Relaxed structures: P42/mnm IrO2(110) on Pm-3m KZnF3(100)

4 cells of IrO2(110) on 5 of KZnF3(100), with [1-1-2] along [012]; the film is strained by +1.0% and +0.9% in the plane and −0.2% along its normal. The learned potential PET-MAD placed the film on the substrate, for up to three pairs of terminations. DFT then relaxed up to 6 Å on each side of the interface, with the rest of the substrate held and the rest of the film rigid, and the same atoms of each slab alone.

The interface (75 F, 32 Ir, 25 K, 64 O and 25 Zn atoms), relaxed in r2SCAN+rVV10:
221
Lattice="4.0344 8.0688 0 -8.0688 4.0344 0 0 0 46.08" pbc="T T F"
F -2.022 2.016 7.135
F -6.057 6.05 7.135
F -2.022 6.05 7.135
F 2.012 6.05 7.135
F -2.022 10.085 7.135
K -4.037 4.032 7.304
K -0.003 4.032 7.304
K -4.037 8.067 7.304
K -0.003 8.067 7.304
K 4.032 8.067 7.304
Zn -2.021 2.017 9.128
Zn -6.055 6.051 9.128
Zn -2.021 6.051 9.128
Zn 2.014 6.051 9.128
Zn -2.021 10.086 9.128
F -0.003 2.015 9.171
F -6.055 4.034 9.172
F -2.021 4.034 9.172
F 2.014 4.034 9.172
F -4.037 6.049 9.171
F -0.003 6.049 9.171
F -2.021 8.069 9.172
F 2.014 8.069 9.172
F -4.037 10.083 9.171
F -0.003 10.083 9.171
F -2.018 2.016 11.158
K -4.036 4.03 11.194
K -0.002 4.031 11.194
F -6.053 6.05 11.158
F -2.018 6.05 11.158
F 2.016 6.05 11.158
K -4.036 8.065 11.194
K -0.002 8.065 11.194
K 4.033 8.065 11.194
F -2.018 10.085 11.158
F -4.034 2.017 13.174
Zn -2.017 2.017 13.174
F 0 2.017 13.174
F -6.052 4.034 13.174
F -2.017 4.034 13.174
F 2.017 4.034 13.174
Zn -6.052 6.052 13.174
F -4.034 6.052 13.174
Zn -2.017 6.052 13.174
F 0 6.052 13.174
Zn 2.017 6.052 13.174
F -2.017 8.069 13.174
F 2.017 8.069 13.174
F -4.034 10.086 13.174
Zn -2.017 10.086 13.174
K 0 0 15.191
F -2.017 2.017 15.191
K -4.034 4.034 15.191
K 0 4.034 15.191
F -6.052 6.052 15.191
F -2.017 6.052 15.191
F 2.017 6.052 15.191
K -4.034 8.069 15.191
K 0 8.069 15.191
F -2.017 10.086 15.191
F -4.034 2.017 17.208
Zn -2.017 2.017 17.208
F 0 2.017 17.208
F -6.052 4.034 17.208
F -2.017 4.034 17.208
F 2.017 4.034 17.208
Zn -6.052 6.052 17.208
F -4.034 6.052 17.208
Zn -2.017 6.052 17.208
F 0 6.052 17.208
Zn 2.017 6.052 17.208
F -2.017 8.069 17.208
F 2.017 8.069 17.208
F -4.034 10.086 17.208
Zn -2.017 10.086 17.208
K 0 0 19.225
F -2.017 2.017 19.225
K -4.034 4.034 19.225
K 0 4.034 19.225
F -6.052 6.052 19.225
F -2.017 6.052 19.225
F 2.017 6.052 19.225
K -4.034 8.069 19.225
K 0 8.069 19.225
F -2.017 10.086 19.225
F -4.027 2.024 21.182
F -6.071 4.044 21.248
F -1.997 4.03 21.235
F -4.045 6.045 21.196
Zn -2.021 6.06 21.219
F 0.006 6.055 21.222
Zn 2.018 6.051 21.217
F -2.018 8.068 21.159
F 2.027 8.078 21.236
F -4.037 10.081 21.222
Zn -2.012 10.078 21.219
Zn -2.03 2.02 21.298
F 0.005 2.019 21.289
F 2.011 4.023 21.252
Zn -6.038 6.049 21.306
K 0.012 0.026 23.1
K -4.026 4.029 23.131
K -0.023 4.011 23.103
F -2.089 6.147 23.196
F 2.02 6.058 23.219
K -4.042 8.062 23.167
K 0.015 8.078 23.164
F -1.936 9.989 23.194
F -2.159 1.993 23.352
F -5.907 6.076 23.395
F -0.007 2.013 24.877
F 0.14 5.8 24.938
F -2.019 8.07 24.907
F -4.163 10.341 24.935
F -5.781 3.728 24.959
F -2.269 4.342 24.96
Zn 2.022 6.056 25.249
Zn -1.772 6.177 25.246
Zn -2.253 9.966 25.241
Zn -1.652 2.661 25.638
Zn -6.389 5.428 25.595
F -3.475 2.332 26.268
F -4.571 5.749 26.265
F 1.629 7.688 26.269
F -5.638 8.464 26.27
O -0.56 3.492 27.1
O -7.461 4.605 27.098
O -1.54 6.535 27.123
O -2.456 9.625 27.123
O -1.845 1.397 28.297
Ir 0.021 2.029 28.329
Ir -3.517 2.516 28.307
O -5.167 3.667 28.279
O -2.864 4.425 28.277
Ir -1.005 5.041 28.307
Ir -4.515 5.575 28.306
O 0.868 5.67 28.261
O 3.205 6.457 28.257
O -6.184 6.696 28.303
O -3.865 7.471 28.295
Ir 1.535 7.576 28.303
Ir -1.998 8.08 28.305
Ir -5.531 8.584 28.304
O -0.131 8.689 28.299
Ir -2.99 11.121 28.305
O -0.493 3.541 29.511
O -7.535 4.55 29.51
O -1.493 6.567 29.501
O -2.502 9.596 29.5
O -3.512 2.542 30.244
O -4.511 5.553 30.243
O 1.524 7.567 30.24
O -5.512 8.597 30.241
O -1.133 1.644 31.446
O 1.177 2.417 31.445
O -5.883 3.423 31.447
Ir -0.483 3.544 31.447
Ir -4.013 4.047 31.444
Ir -7.542 4.551 31.447
O -2.142 4.672 31.448
O 0.169 5.441 31.444
Ir 2.04 6.065 31.443
Ir -1.491 6.569 31.444
Ir -5.02 7.074 31.44
O -3.15 7.697 31.444
O -0.84 8.467 31.443
Ir 1.029 9.089 31.44
Ir -2.5 9.594 31.443
O -4.159 10.723 31.445
O -3.508 2.534 32.641
O -4.517 5.56 32.641
O 1.535 7.577 32.641
O -5.525 8.586 32.641
O -0.482 3.544 33.393
O -7.542 4.553 33.393
O -1.49 6.57 33.393
O -2.499 9.596 33.393
O -1.847 1.409 34.604
Ir 0.021 2.03 34.604
Ir -3.509 2.537 34.607
O -5.172 3.663 34.617
O -2.856 4.435 34.604
Ir -0.987 5.056 34.604
Ir -4.518 5.563 34.607
O 0.879 5.68 34.617
O 3.196 6.452 34.604
O -6.181 6.689 34.617
O -3.864 7.461 34.604
Ir 1.534 7.58 34.607
Ir -1.996 8.082 34.604
Ir -5.526 8.588 34.607
O -0.129 8.706 34.617
Ir -3.004 11.108 34.604
O -0.498 3.539 35.793
O -7.558 4.547 35.793
O -1.507 6.565 35.793
O -2.515 9.59 35.793
O -3.5 2.543 36.548
O -4.509 5.569 36.548
O 1.543 7.586 36.548
O -5.517 8.595 36.548
Ir -0.471 3.554 37.707
Ir -7.531 4.563 37.707
Ir -1.479 6.58 37.707
Ir -2.488 9.606 37.707
O -1.115 1.657 37.834
O 1.183 2.423 37.831
O -5.878 3.431 37.831
Ir -4 4.058 37.793
O -2.123 4.683 37.834
O 0.174 5.448 37.831
Ir 2.051 6.075 37.793
Ir -5.009 7.084 37.793
O -3.132 7.708 37.834
O -0.835 8.474 37.831
Ir 1.043 9.101 37.793
O -4.141 10.734 37.834
O -3.499 2.544 38.929
O -4.508 5.57 38.929
O 1.544 7.587 38.929
O -5.516 8.596 38.929

The strained slab of P42/mnm IrO2(110) alone (32 Ir and 64 O atoms), relaxed in r2SCAN+rVV10:
96
Lattice="4.0344 8.0688 0 -8.0688 4.0344 0 0 0 25.6" pbc="T T F"
O -0.472 3.547 6.885
O -7.533 4.555 6.885
O -1.481 6.572 6.886
O -2.49 9.598 6.886
O -1.841 1.41 8.033
Ir 0.031 2.034 8.042
O -5.157 3.666 8.033
O -2.85 4.436 8.033
Ir -0.977 5.059 8.043
O 0.894 5.683 8.033
O 3.202 6.453 8.033
O -6.167 6.692 8.033
O -3.858 7.462 8.033
Ir -1.986 8.085 8.043
O -0.114 8.709 8.033
Ir -2.994 11.111 8.043
Ir -3.498 2.538 8.123
Ir -4.507 5.564 8.123
Ir 1.544 7.581 8.123
Ir -5.516 8.59 8.123
O -0.476 3.545 9.264
O -7.537 4.554 9.263
O -1.485 6.57 9.263
O -2.494 9.597 9.263
O -3.518 2.531 10.032
O -4.526 5.557 10.032
O 1.525 7.574 10.032
O -5.535 8.582 10.032
O -1.132 1.646 11.209
O 1.177 2.416 11.214
O -5.884 3.424 11.214
Ir -0.482 3.544 11.212
Ir -4.012 4.047 11.224
Ir -7.542 4.553 11.212
O -2.141 4.672 11.209
O 0.168 5.441 11.214
Ir 2.04 6.064 11.224
Ir -1.49 6.57 11.212
Ir -5.02 7.073 11.224
O -3.149 7.697 11.209
O -0.841 8.467 11.214
Ir 1.031 9.09 11.224
Ir -2.499 9.596 11.212
O -4.158 10.724 11.209
O -3.507 2.534 12.424
O -4.516 5.56 12.424
O 1.536 7.577 12.424
O -5.525 8.586 12.424
O -0.481 3.544 13.176
O -7.541 4.552 13.176
O -1.49 6.57 13.176
O -2.498 9.595 13.176
O -1.846 1.409 14.386
Ir 0.022 2.03 14.387
Ir -3.509 2.537 14.389
O -5.172 3.663 14.399
O -2.855 4.435 14.386
Ir -0.986 5.056 14.387
Ir -4.517 5.562 14.389
O 0.88 5.68 14.399
O 3.197 6.452 14.386
O -6.18 6.688 14.399
O -3.864 7.46 14.386
Ir 1.534 7.58 14.389
Ir -1.995 8.082 14.387
Ir -5.526 8.588 14.389
O -0.129 8.706 14.399
Ir -3.004 11.107 14.387
O -0.497 3.539 15.576
O -7.558 4.547 15.576
O -1.506 6.564 15.576
O -2.515 9.59 15.576
O -3.499 2.543 16.331
O -4.508 5.569 16.331
O 1.544 7.586 16.331
O -5.517 8.595 16.331
Ir -0.47 3.554 17.49
Ir -7.53 4.563 17.49
Ir -1.479 6.58 17.49
Ir -2.487 9.606 17.49
O -1.114 1.657 17.617
O 1.183 2.422 17.613
O -5.877 3.431 17.613
Ir -4 4.058 17.576
O -2.123 4.682 17.617
O 0.175 5.448 17.613
Ir 2.052 6.075 17.576
Ir -5.008 7.084 17.576
O -3.131 7.708 17.617
O -0.834 8.474 17.613
Ir 1.043 9.101 17.576
O -4.14 10.734 17.617
O -3.499 2.544 18.712
O -4.507 5.57 18.712
O 1.544 7.587 18.712
O -5.516 8.595 18.712

The interface (75 F, 32 Ir, 25 K, 64 O and 25 Zn atoms), relaxed in r2SCAN+rVV10:
221
Lattice="4.0344 8.0688 0 -8.0688 4.0344 0 0 0 46.08" pbc="T T F"
F -4.041 2.02 6.992
F -0.006 2.02 6.992
F -6.061 4.033 6.99
F -2.027 4.033 6.99
F 2.008 4.033 6.99
F -4.041 6.055 6.992
F -0.006 6.055 6.992
F -2.027 8.067 6.99
F 2.008 8.067 6.99
F -4.041 10.089 6.992
Zn -2.025 2.018 7.058
Zn -6.059 6.052 7.058
Zn -2.025 6.052 7.058
Zn 2.01 6.052 7.058
Zn -2.025 10.087 7.058
F -2.021 2.017 9.045
K -4.039 4.034 8.977
K -0.005 4.034 8.977
F -6.055 6.051 9.045
F -2.021 6.051 9.045
F 2.013 6.051 9.045
K -4.039 8.068 8.977
K -0.005 8.068 8.977
K 4.029 8.068 8.977
F -2.021 10.085 9.045
Zn -2.021 2.019 11.059
F -0.004 2.017 11.055
F -6.056 4.036 11.056
F -2.022 4.036 11.056
F 2.013 4.036 11.056
Zn -6.055 6.053 11.059
F -4.038 6.051 11.055
Zn -2.021 6.053 11.059
F -0.004 6.051 11.055
Zn 2.013 6.053 11.059
F -2.022 8.071 11.056
F 2.013 8.071 11.056
F -4.038 10.085 11.055
Zn -2.021 10.088 11.059
F -0.004 10.085 11.055
K 0 0 13.07
F -2.017 2.017 13.07
K -4.034 4.034 13.07
K 0 4.034 13.07
F -6.052 6.052 13.07
F -2.017 6.052 13.07
F 2.017 6.052 13.07
K -4.034 8.069 13.07
K 0 8.069 13.07
F -2.017 10.086 13.07
F -4.034 2.017 15.087
Zn -2.017 2.017 15.087
F 0 2.017 15.087
F -6.052 4.034 15.087
F -2.017 4.034 15.087
F 2.017 4.034 15.087
Zn -6.052 6.052 15.087
F -4.034 6.052 15.087
Zn -2.017 6.052 15.087
F 0 6.052 15.087
Zn 2.017 6.052 15.087
F -2.017 8.069 15.087
F 2.017 8.069 15.087
F -4.034 10.086 15.087
Zn -2.017 10.086 15.087
K 0 0 17.104
F -2.017 2.017 17.104
K -4.034 4.034 17.104
K 0 4.034 17.104
F -6.052 6.052 17.104
F -2.017 6.052 17.104
F 2.017 6.052 17.104
K -4.034 8.069 17.104
K 0 8.069 17.104
F -2.017 10.086 17.104
F -4.034 2.017 19.121
Zn -2.017 2.017 19.121
F 0 2.017 19.121
F -6.052 4.034 19.121
F -2.017 4.034 19.121
F 2.017 4.034 19.121
Zn -6.052 6.052 19.121
F -4.034 6.052 19.121
Zn -2.017 6.052 19.121
F 0 6.052 19.121
Zn 2.017 6.052 19.121
F -2.017 8.069 19.121
F 2.017 8.069 19.121
F -4.034 10.086 19.121
Zn -2.017 10.086 19.121
F -2.132 2.104 21.145
K -8.059 4.035 21.14
K 0.02 4.041 21.12
F -5.918 5.984 21.15
F 2.047 6.033 21.134
F -2.074 6.122 21.116
K -4.084 8.056 21.133
K 0.055 8.074 21.136
F -1.988 10.001 21.121
K -4.033 4.038 21.154
F 0.024 2.054 22.829
F 2.035 8.076 22.99
F -0.073 6.043 23.098
Zn -2.014 6.086 23.078
Zn 2.021 6.051 23.139
F -6.019 8.049 23.057
Zn -1.993 10.038 23.085
Zn -1.96 2.046 23.163
F -6.035 3.943 23.191
Zn -6.081 6.024 23.197
F -3.932 10.029 23.228
F -2.051 4.129 23.255
F -3.969 6.073 23.318
F -0.046 10.09 23.293
F -1.969 8.058 23.418
F -1.692 2.005 25.037
F 1.943 6.076 25.015
F -6.298 5.949 25.106
K -4.197 4.049 25.238
K 0.18 4.072 25.151
K 3.832 7.933 25.283
K -4.008 7.978 25.267
K 0.28 8.301 25.323
F -1.268 6.631 26.431
F -2.178 9.891 26.364
O -3.199 2.765 27.277
O -4.182 5.794 27.266
O 1.916 7.83 27.268
O -5.248 8.794 27.285
O -0.806 1.883 28.426
O -5.556 3.665 28.395
O -1.815 4.887 28.447
O 0.487 5.669 28.415
Ir 2.359 6.293 28.442
O -6.566 6.68 28.431
Ir -1.179 6.785 28.43
O -2.833 7.929 28.407
O -0.512 8.688 28.379
Ir 1.36 9.322 28.446
Ir -2.172 9.829 28.409
O -3.835 10.956 28.394
Ir -0.16 3.772 28.525
Ir -3.683 4.279 28.457
Ir -7.206 4.788 28.505
Ir -4.699 7.302 28.456
O 1.869 7.811 29.65
O -3.189 2.763 29.657
O -4.186 5.79 29.661
O -5.205 8.816 29.656
O -0.132 3.786 30.433
O -7.245 4.767 30.417
O -1.147 6.817 30.385
O -2.168 9.819 30.371
O -1.519 1.642 31.595
Ir 0.354 2.261 31.612
Ir -3.177 2.769 31.598
O -4.837 3.894 31.594
O -2.526 4.669 31.596
Ir -0.657 5.305 31.6
Ir -4.185 5.793 31.599
O 1.216 5.919 31.599
O -5.844 6.918 31.596
O -3.534 7.692 31.598
Ir 1.868 7.812 31.595
Ir -1.662 8.316 31.587
Ir -5.196 8.819 31.597
O 0.208 8.94 31.6
O -4.544 10.712 31.595
Ir -2.67 11.326 31.593
O -0.149 3.777 32.8
O -7.209 4.785 32.8
O -1.157 6.802 32.8
O -2.166 9.828 32.8
O -3.174 2.769 33.552
O -4.183 5.795 33.552
O 1.869 7.812 33.552
O -5.191 8.821 33.552
O -0.805 1.88 34.776
O -5.548 3.66 34.763
Ir -0.15 3.78 34.766
Ir -3.679 4.281 34.764
Ir -7.21 4.788 34.766
O -1.813 4.905 34.776
O 0.504 5.677 34.763
Ir 2.372 6.299 34.764
O -6.556 6.686 34.763
Ir -1.159 6.805 34.766
Ir -4.688 7.307 34.764
O -2.822 7.931 34.776
O -0.505 8.703 34.763
Ir 1.364 9.324 34.764
Ir -2.167 9.831 34.766
O -3.83 10.957 34.776
O -3.19 2.764 35.953
O -4.199 5.79 35.953
O 1.853 7.807 35.953
O -5.207 8.816 35.953
O -0.141 3.786 36.707
O -7.201 4.795 36.707
O -1.149 6.812 36.707
O -2.158 9.838 36.707
Ir -3.163 2.78 37.867
Ir -4.172 5.805 37.867
Ir 1.88 7.823 37.867
Ir -5.18 8.831 37.867
O -1.51 1.648 37.99
Ir 0.368 2.275 37.952
O -4.816 3.908 37.994
O -2.518 4.674 37.99
Ir -0.641 5.301 37.952
O 1.236 5.925 37.994
O -5.824 6.934 37.994
O -3.527 7.7 37.99
Ir -1.65 8.326 37.952
O 0.227 8.951 37.994
O -4.536 10.725 37.99
Ir -2.658 11.352 37.952
O -0.14 3.787 39.088
O -7.2 4.795 39.088
O -1.149 6.812 39.088
O -2.157 9.838 39.088
